Relaxed structures: P-6m2 MoP(10-11) on P42/mnm TiO2(100)

4 cells of MoP(10-11) on 4 of TiO2(100), with [11-2-3] along [010]; the film is strained by +1.2% and −2.0% in the plane and +0.4% along its normal. The learned potential PET-MAD placed the film on the substrate, for up to three pairs of terminations. DFT then relaxed up to 6 Å on each side of the interface, with the rest of the substrate held and the rest of the film rigid, and the same atoms of each slab alone.

The strained slab of P-6m2 MoP(10-11) alone (24 Mo and 24 P atoms), relaxed in r2SCAN+rVV10:
48
Lattice="0 4.5875 0 -11.8296 0 0 0 0 24" pbc="T T F"
Mo -10.195 1.122 6.649
P -3.462 1.122 6.583
P -6.419 2.269 6.584
Mo -1.323 2.268 6.649
P -9.377 3.416 6.584
Mo -4.28 3.415 6.649
Mo -7.237 4.562 6.649
P -0.505 4.563 6.583
Mo -5.148 1.089 8.582
Mo -8.105 2.236 8.582
Mo -11.063 3.384 8.582
Mo -2.19 4.53 8.582
P -10.228 1.097 8.934
P -1.356 2.244 8.934
P -4.314 3.391 8.934
P -7.271 4.538 8.934
Mo -0.08 1.111 10.697
Mo -3.037 2.258 10.697
Mo -5.995 3.405 10.697
Mo -8.952 4.552 10.697
P -5.162 1.109 11.004
P -8.119 2.256 11.004
P -11.077 3.403 11.004
P -2.205 4.55 11.004
Mo -6.844 1.125 12.78
Mo -9.801 2.272 12.78
Mo -0.929 3.419 12.78
Mo -3.886 4.565 12.78
P -0.092 1.122 13.132
P -3.05 2.269 13.132
P -6.007 3.416 13.132
P -8.964 4.563 13.132
Mo -1.777 1.135 14.875
Mo -4.734 2.282 14.875
Mo -7.691 3.429 14.875
Mo -10.649 4.576 14.875
P -6.858 1.11 15.226
P -9.815 2.256 15.226
P -0.943 3.403 15.226
P -3.9 4.55 15.226
Mo -8.56 1.069 16.867
Mo -11.517 2.216 16.867
Mo -2.645 3.362 16.867
Mo -5.602 4.509 16.867
P -1.812 1.097 17.373
P -4.769 2.244 17.373
P -7.726 3.391 17.373
P -10.684 4.538 17.373
